Relaxed structures: Cmcm CrB(021) on Fm-3m Cu(111)

3 cells of CrB(021) on 8 of Cu(111), with [3-12] along [2-31]; the film is strained by +4.0% and +0.3% in the plane and −0.7% along its normal. The learned potential PET-MAD placed the film on the substrate, for up to three pairs of terminations. DFT then relaxed up to 6 Å on each side of the interface, with the rest of the substrate held and the rest of the film rigid, and the same atoms of each slab alone.

The interface (30 B, 30 Cr and 48 Cu atoms), relaxed in r2SCAN+rVV10:
108
Lattice="-1.262 6.5574 0 -6.3098 -2.1858 0 0 0 35.84" pbc="T T F"
Cu -5.047 -1.462 6.695
Cu -6.309 0.724 6.695
Cu -3.785 0.724 6.695
Cu -1.261 0.724 6.695
Cu -5.047 2.909 6.695
Cu -2.523 2.909 6.695
Cu -3.785 5.095 6.695
Cu -1.261 5.095 6.695
Cu -6.31 -0.734 8.722
Cu -3.786 -0.734 8.722
Cu -5.048 1.452 8.722
Cu -2.524 1.452 8.722
Cu -6.31 3.638 8.722
Cu -3.786 3.638 8.722
Cu -1.262 3.638 8.722
Cu -2.524 5.823 8.722
Cu -6.305 -2.184 10.755
Cu -5.043 0.002 10.755
Cu -2.519 0.002 10.755
Cu -6.305 2.188 10.755
Cu -3.781 2.188 10.755
Cu -1.257 2.188 10.755
Cu -5.043 4.374 10.755
Cu -2.519 4.374 10.755
Cu -5.034 -1.454 12.795
Cu -6.301 0.728 12.8
Cu -3.778 0.747 12.807
Cu -1.259 0.737 12.817
Cu -5.053 2.922 12.792
Cu -2.521 2.918 12.807
Cu -3.775 5.112 12.8
Cu -1.261 5.102 12.804
Cu -6.263 -0.746 14.845
Cu -3.76 -0.686 14.835
Cu -1.245 3.63 14.846
Cu -3.819 3.653 14.826
Cu -5.053 1.5 14.851
Cu -2.516 1.478 14.905
Cu -6.338 3.647 14.852
Cu -2.519 5.84 14.871
Cu -2.564 4.283 16.817
Cu -4.938 0.176 16.871
Cu -1.054 2.09 16.884
Cu -5.24 4.504 16.856
Cu -2.467 -0.011 16.992
Cu -6.335 2.235 16.971
Cu -3.775 2.238 16.991
Cu -1.346 6.409 17.053
B -5.638 -0.975 18.371
B -2.052 2.84 18.383
B -4.121 4.044 18.382
Cr -6.165 1.013 19.149
Cr -3.65 -0.438 19.152
Cr -2.311 4.79 19.221
Cr -1.263 0.873 19.31
Cr -6.22 3.737 19.307
Cr -3.755 2.286 19.495
B -5.594 -0.901 20.084
B -1.783 2.812 20.086
B -4.285 4.257 20.087
B -4.727 0.603 20.635
B -0.894 4.289 20.64
B -3.45 5.763 20.642
Cr -2.739 1.143 21.39
Cr -5.251 2.594 21.391
Cr -1.46 6.26 21.388
Cr -4.111 -1.252 21.629
Cr -6.641 0.209 21.629
Cr -2.84 3.87 21.64
B -4.671 0.697 22.397
B -0.878 4.351 22.4
B -3.403 5.809 22.401
B -1.272 0.754 22.932
B -3.801 2.205 22.938
B -6.322 3.67 22.933
Cr -5.615 -0.93 23.71
Cr -1.829 2.713 23.71
Cr -4.353 4.171 23.71
Cr -3.209 0.311 23.923
Cr -5.733 1.768 23.923
Cr -1.947 5.411 23.923
B -1.241 0.811 24.698
B -3.765 2.268 24.698
B -6.289 3.726 24.698
B -4.165 -1.338 25.237
B -6.689 0.119 25.237
B -2.904 3.762 25.237
Cr -4.719 0.616 25.98
Cr -0.934 4.259 25.98
Cr -3.457 5.716 25.98
Cr -6.095 -1.769 26.238
Cr -2.309 1.874 26.238
Cr -4.833 3.331 26.238
B -4.121 -1.263 27.004
B -6.644 0.194 27.004
B -2.859 3.837 27.004
B -3.246 0.249 27.481
B -5.77 1.706 27.481
B -1.984 5.349 27.481
Cr -1.3 0.708 28.292
Cr -3.824 2.165 28.292
Cr -6.348 3.622 28.292
Cr -5.171 -0.173 28.479
Cr -1.385 3.47 28.479
Cr -3.909 4.928 28.479
B -3.2 0.334 29.178
B -5.724 1.791 29.178
B -1.938 5.434 29.178

The strained slab of Cmcm CrB(021) alone (30 B and 30 Cr atoms), relaxed in r2SCAN+rVV10:
60
Lattice="-1.262 6.5574 0 -6.3098 -2.1858 0 0 0 24" pbc="T T F"
B -5.63 -0.964 6.641
B -1.844 2.679 6.641
B -4.368 4.136 6.64
Cr -3.659 -0.464 7.338
Cr -6.183 0.993 7.337
Cr -2.397 4.636 7.337
Cr -1.208 0.866 7.523
Cr -3.732 2.323 7.522
Cr -6.256 3.78 7.522
B -5.576 -0.87 8.334
B -1.79 2.773 8.334
B -4.314 4.23 8.334
B -4.701 0.645 8.807
B -0.915 4.289 8.806
B -3.439 5.746 8.807
Cr -2.736 1.135 9.564
Cr -5.259 2.593 9.564
Cr -1.474 6.236 9.564
Cr -4.103 -1.233 9.832
Cr -6.627 0.224 9.832
Cr -2.841 3.867 9.832
B -4.661 0.714 10.575
B -0.875 4.357 10.575
B -3.399 5.814 10.575
B -1.274 0.753 11.117
B -3.798 2.211 11.118
B -6.322 3.668 11.118
Cr -5.614 -0.927 11.895
Cr -1.828 2.716 11.895
Cr -4.352 4.173 11.895
Cr -3.207 0.313 12.107
Cr -5.731 1.77 12.107
Cr -1.945 5.413 12.107
B -1.24 0.813 12.883
B -3.764 2.27 12.883
B -6.287 3.728 12.883
B -4.164 -1.336 13.421
B -6.688 0.121 13.421
B -2.902 3.764 13.421
Cr -4.718 0.618 14.165
Cr -0.932 4.261 14.165
Cr -3.456 5.718 14.165
Cr -6.093 -1.767 14.423
Cr -2.307 1.876 14.423
Cr -4.831 3.333 14.423
B -4.119 -1.261 15.189
B -6.643 0.196 15.189
B -2.857 3.839 15.189
B -3.245 0.251 15.665
B -5.769 1.708 15.665
B -1.983 5.351 15.665
Cr -1.298 0.71 16.477
Cr -3.822 2.167 16.477
Cr -6.346 3.624 16.477
Cr -5.17 -0.17 16.663
Cr -1.384 3.473 16.663
Cr -3.908 4.93 16.663
B -3.198 0.336 17.362
B -5.722 1.794 17.362
B -1.936 5.437 17.362

The interface (30 B, 30 Cr and 48 Cu atoms), relaxed in r2SCAN+rVV10:
108
Lattice="-1.262 6.5574 0 -6.3098 -2.1858 0 0 0 35.84" pbc="T T F"
Cu -5.047 -1.462 6.899
Cu -6.309 0.724 6.899
Cu -3.785 0.724 6.899
Cu -1.261 0.724 6.899
Cu -5.047 2.909 6.899
Cu -2.523 2.909 6.899
Cu -3.785 5.095 6.899
Cu -1.261 5.095 6.899
Cu -6.31 -0.734 8.927
Cu -3.786 -0.734 8.927
Cu -5.048 1.452 8.927
Cu -2.524 1.452 8.927
Cu -6.31 3.638 8.927
Cu -3.786 3.638 8.927
Cu -1.262 3.638 8.927
Cu -2.524 5.823 8.927
Cu -6.305 -2.184 10.959
Cu -5.043 0.002 10.959
Cu -2.519 0.002 10.959
Cu -6.305 2.188 10.959
Cu -3.781 2.188 10.959
Cu -1.257 2.188 10.959
Cu -5.043 4.374 10.959
Cu -2.519 4.374 10.959
Cu -5.046 -1.439 13.001
Cu -6.289 0.746 12.998
Cu -1.271 0.749 13.008
Cu -5.042 2.897 12.996
Cu -2.53 2.912 13.011
Cu -3.805 5.098 13.01
Cu -1.266 5.11 12.968
Cu -3.781 0.733 13.063
Cu -6.306 -0.672 15.033
Cu -1.252 3.646 14.991
Cu -6.285 3.659 14.973
Cu -2.523 5.814 14.98
Cu -3.796 -0.727 15.137
Cu -2.515 1.486 15.145
Cu -3.822 3.607 15.055
Cu -5.033 1.447 15.168
Cu -6.256 -2.14 16.901
Cu -6.407 2.283 17.033
Cu -2.55 4.272 16.983
Cu -2.346 -0.073 17.072
Cu -1.215 2.241 17.204
Cu -4.985 4.386 17.204
Cu -5.066 -0.088 17.45
Cu -3.778 2.148 17.414
B -1.911 5.428 18.485
B -3.379 0.327 18.645
B -5.583 1.592 18.634
B -6.101 -1.843 18.933
B -2.312 1.744 18.939
B -4.883 3.218 18.942
Cr -4.112 -1.302 19.742
Cr -6.623 0.148 19.743
Cr -2.828 3.822 19.676
Cr -1.704 -0.034 19.962
Cr -6.731 2.868 19.957
Cr -4.189 1.468 20.09
B -6.033 -1.729 20.685
B -2.218 1.949 20.689
B -4.758 3.414 20.689
B -5.178 -0.248 21.24
B -1.387 3.419 21.214
B -3.899 4.869 21.214
Cr -3.206 0.251 22.044
Cr -5.733 1.71 22.044
Cr -1.94 5.362 22.029
Cr -0.802 1.504 22.226
Cr -3.317 2.977 22.224
Cr -5.85 4.417 22.226
B -5.143 -0.188 23.006
B -1.356 3.462 22.998
B -3.876 4.916 22.997
B -1.753 -0.142 23.55
B -4.277 1.315 23.55
B -6.801 2.772 23.55
Cr -6.093 -1.825 24.325
Cr -2.307 1.818 24.325
Cr -4.831 3.276 24.325
Cr -3.686 -0.584 24.538
Cr -6.21 0.873 24.538
Cr -2.424 4.516 24.538
B -1.716 -0.081 25.306
B -4.24 1.376 25.306
B -6.764 2.833 25.306
B -0.842 1.437 25.833
B -3.366 2.894 25.833
B -5.89 4.351 25.833
Cr -5.191 -0.268 26.628
Cr -1.405 3.375 26.628
Cr -3.929 4.832 26.628
Cr -2.803 0.948 26.88
Cr -5.327 2.405 26.88
Cr -1.541 6.048 26.88
B -0.789 1.525 27.583
B -3.313 2.983 27.583
B -5.837 4.44 27.583
B -3.751 -0.691 28.322
B -6.275 0.766 28.322
B -2.489 4.409 28.322
Cr -1.724 -0.09 28.761
Cr -4.248 1.367 28.761
Cr -6.772 2.824 28.761
Cr -5.76 -1.256 29.006
Cr -1.974 2.386 29.006
Cr -4.497 3.844 29.006

The strained slab of Cmcm CrB(021) alone (30 B and 30 Cr atoms), relaxed in r2SCAN+rVV10:
60
Lattice="-1.262 6.5574 0 -6.3098 -2.1858 0 0 0 24" pbc="T T F"
B -3.207 0.261 6.816
B -5.731 1.718 6.816
B -1.945 5.361 6.816
B -6.147 -1.917 7.113
B -2.361 1.726 7.113
B -4.885 3.183 7.113
Cr -4.111 -1.304 7.841
Cr -6.635 0.153 7.841
Cr -2.849 3.796 7.841
Cr -1.695 -0.034 8.127
Cr -4.219 1.423 8.127
Cr -6.742 2.88 8.127
B -6.024 -1.704 8.841
B -2.238 1.939 8.841
B -4.762 3.396 8.841
B -5.175 -0.233 9.363
B -1.389 3.41 9.362
B -3.913 4.867 9.363
Cr -3.205 0.264 10.194
Cr -5.729 1.721 10.194
Cr -1.943 5.364 10.194
Cr -0.803 1.511 10.379
Cr -3.327 2.968 10.379
Cr -5.851 4.425 10.379
B -5.143 -0.179 11.143
B -1.357 3.464 11.143
B -3.881 4.921 11.143
B -1.758 -0.143 11.695
B -4.282 1.314 11.695
B -6.806 2.771 11.695
Cr -6.098 -1.826 12.47
Cr -2.312 1.817 12.47
Cr -4.836 3.274 12.47
Cr -3.692 -0.585 12.683
Cr -6.216 0.872 12.683
Cr -2.43 4.515 12.683
B -1.722 -0.082 13.451
B -4.246 1.375 13.451
B -6.77 2.832 13.451
B -0.847 1.435 13.978
B -3.371 2.892 13.978
B -5.895 4.349 13.978
Cr -5.196 -0.269 14.773
Cr -1.41 3.374 14.773
Cr -3.934 4.831 14.773
Cr -2.808 0.946 15.025
Cr -5.332 2.403 15.025
Cr -1.546 6.046 15.025
B -0.794 1.524 15.729
B -3.318 2.981 15.729
B -5.842 4.438 15.729
B -3.757 -0.692 16.467
B -6.28 0.765 16.467
B -2.495 4.408 16.467
Cr -1.73 -0.092 16.906
Cr -4.254 1.365 16.906
Cr -6.777 2.823 16.906
Cr -5.765 -1.258 17.151
Cr -1.979 2.385 17.151
Cr -4.503 3.842 17.151

The interface (30 B, 30 Cr and 48 Cu atoms), relaxed in r2SCAN+rVV10:
108
Lattice="-1.262 6.5574 0 -6.3098 -2.1858 0 0 0 35.84" pbc="T T F"
Cu -5.047 -1.462 6.64
Cu -6.309 0.724 6.64
Cu -3.785 0.724 6.64
Cu -1.261 0.724 6.64
Cu -5.047 2.909 6.64
Cu -2.523 2.909 6.64
Cu -3.785 5.095 6.64
Cu -1.261 5.095 6.64
Cu -6.31 -0.734 8.668
Cu -3.786 -0.734 8.668
Cu -5.048 1.452 8.668
Cu -2.524 1.452 8.668
Cu -6.31 3.638 8.668
Cu -3.786 3.638 8.668
Cu -1.262 3.638 8.668
Cu -2.524 5.823 8.668
Cu -6.305 -2.184 10.7
Cu -5.043 0.002 10.7
Cu -2.519 0.002 10.7
Cu -6.305 2.188 10.7
Cu -3.781 2.188 10.7
Cu -1.257 2.188 10.7
Cu -5.043 4.374 10.7
Cu -2.519 4.374 10.7
Cu -5.056 -1.457 12.731
Cu -3.782 0.732 12.728
Cu -5.048 2.923 12.748
Cu -3.781 5.107 12.744
Cu -6.319 0.742 12.766
Cu -1.261 0.725 12.751
Cu -2.524 2.927 12.761
Cu -1.272 5.096 12.768
Cu -3.814 -0.741 14.747
Cu -6.309 -0.728 14.786
Cu -5.007 1.461 14.775
Cu -2.517 1.47 14.773
Cu -6.325 3.625 14.784
Cu -3.788 3.691 14.808
Cu -2.536 5.82 14.843
Cu -1.298 3.643 14.886
Cu -5.023 0.017 16.825
Cu -2.631 -0.005 16.765
Cu -6.222 2.095 16.805
Cu -3.662 2.332 16.827
Cu -7.56 4.36 16.849
Cu -1.205 2.096 16.895
Cu -5.12 4.362 16.855
Cu -2.475 4.457 17.27
Cr -1.601 0.146 18.892
Cr -4.277 1.425 18.919
Cr -6.706 3.088 18.903
Cr -5.657 -0.973 19.062
Cr -1.925 2.673 19.134
Cr -4.357 4.081 19.128
B -2.376 4.704 19.625
B -3.647 -0.481 19.7
B -6.232 1.011 19.704
B -2.817 1.012 20.324
B -5.352 2.48 20.333
B -1.538 6.154 20.351
Cr -0.816 1.594 21.094
Cr -3.336 3.039 21.074
Cr -5.849 4.502 21.095
Cr -4.74 0.61 21.305
Cr -0.958 4.27 21.298
Cr -3.462 5.716 21.295
B -2.769 1.104 22.082
B -5.297 2.564 22.085
B -1.504 6.215 22.091
B -5.678 -1.014 22.627
B -1.895 2.625 22.624
B -4.417 4.083 22.625
Cr -3.707 -0.512 23.401
Cr -6.23 0.945 23.402
Cr -2.447 4.584 23.402
Cr -1.306 0.728 23.607
Cr -3.83 2.185 23.607
Cr -6.354 3.642 23.607
B -5.644 -0.954 24.382
B -1.858 2.689 24.382
B -4.382 4.146 24.382
B -4.783 0.541 24.926
B -0.997 4.184 24.926
B -3.521 5.641 24.926
Cr -2.815 1.033 25.687
Cr -5.339 2.49 25.687
Cr -1.553 6.133 25.687
Cr -4.193 -1.355 25.882
Cr -6.717 0.102 25.882
Cr -2.931 3.745 25.882
B -4.751 0.592 26.71
B -0.965 4.235 26.71
B -3.489 5.692 26.71
B -1.374 0.612 27.21
B -3.898 2.069 27.21
B -6.422 3.526 27.21
Cr -5.703 -1.058 27.952
Cr -1.917 2.585 27.952
Cr -4.441 4.042 27.952
Cr -3.289 0.208 28.232
Cr -5.813 1.665 28.232
Cr -2.027 5.308 28.232
B -1.268 0.8 28.929
B -3.792 2.257 28.929
B -6.316 3.714 28.929
B -4.187 -1.347 29.227
B -6.711 0.11 29.227
B -2.925 3.753 29.227

The strained slab of Cmcm CrB(021) alone (30 B and 30 Cr atoms), relaxed in r2SCAN+rVV10:
60
Lattice="-1.262 6.5574 0 -6.3098 -2.1858 0 0 0 24" pbc="T T F"
Cr -1.668 0.118 6.855
Cr -4.192 1.575 6.855
Cr -6.716 3.032 6.855
Cr -5.719 -1.07 7.071
Cr -1.933 2.573 7.071
Cr -4.457 4.03 7.071
B -3.691 -0.471 7.52
B -6.215 0.986 7.52
B -2.429 4.629 7.52
B -2.852 0.981 8.265
B -5.376 2.438 8.265
B -1.59 6.081 8.265
Cr -0.835 1.56 8.997
Cr -3.359 3.017 8.997
Cr -5.883 4.474 8.997
Cr -4.766 0.581 9.202
Cr -0.98 4.224 9.202
Cr -3.504 5.681 9.202
B -2.8 1.071 10.015
B -5.324 2.528 10.015
B -1.538 6.171 10.015
B -5.701 -1.038 10.55
B -1.915 2.604 10.55
B -4.439 4.062 10.55
Cr -3.727 -0.532 11.318
Cr -6.251 0.925 11.318
Cr -2.465 4.568 11.318
Cr -1.323 0.713 11.53
Cr -3.847 2.17 11.53
Cr -6.371 3.627 11.53
B -5.662 -0.969 12.305
B -1.876 2.674 12.305
B -4.4 4.131 12.305
B -4.8 0.526 12.849
B -1.014 4.169 12.849
B -3.538 5.626 12.849
Cr -2.833 1.018 13.61
Cr -5.357 2.475 13.61
Cr -1.571 6.118 13.61
Cr -4.21 -1.37 13.805
Cr -6.734 0.087 13.805
Cr -2.948 3.73 13.805
B -4.769 0.577 14.633
B -0.983 4.22 14.633
B -3.507 5.677 14.633
B -1.391 0.597 15.134
B -3.915 2.054 15.134
B -6.439 3.511 15.134
Cr -5.72 -1.073 15.875
Cr -1.934 2.57 15.875
Cr -4.458 4.027 15.875
Cr -3.306 0.193 16.155
Cr -5.83 1.65 16.155
Cr -2.044 5.293 16.155
B -1.286 0.785 16.852
B -3.81 2.242 16.852
B -6.333 3.699 16.852
B -4.204 -1.362 17.15
B -6.728 0.095 17.15
B -2.942 3.738 17.15
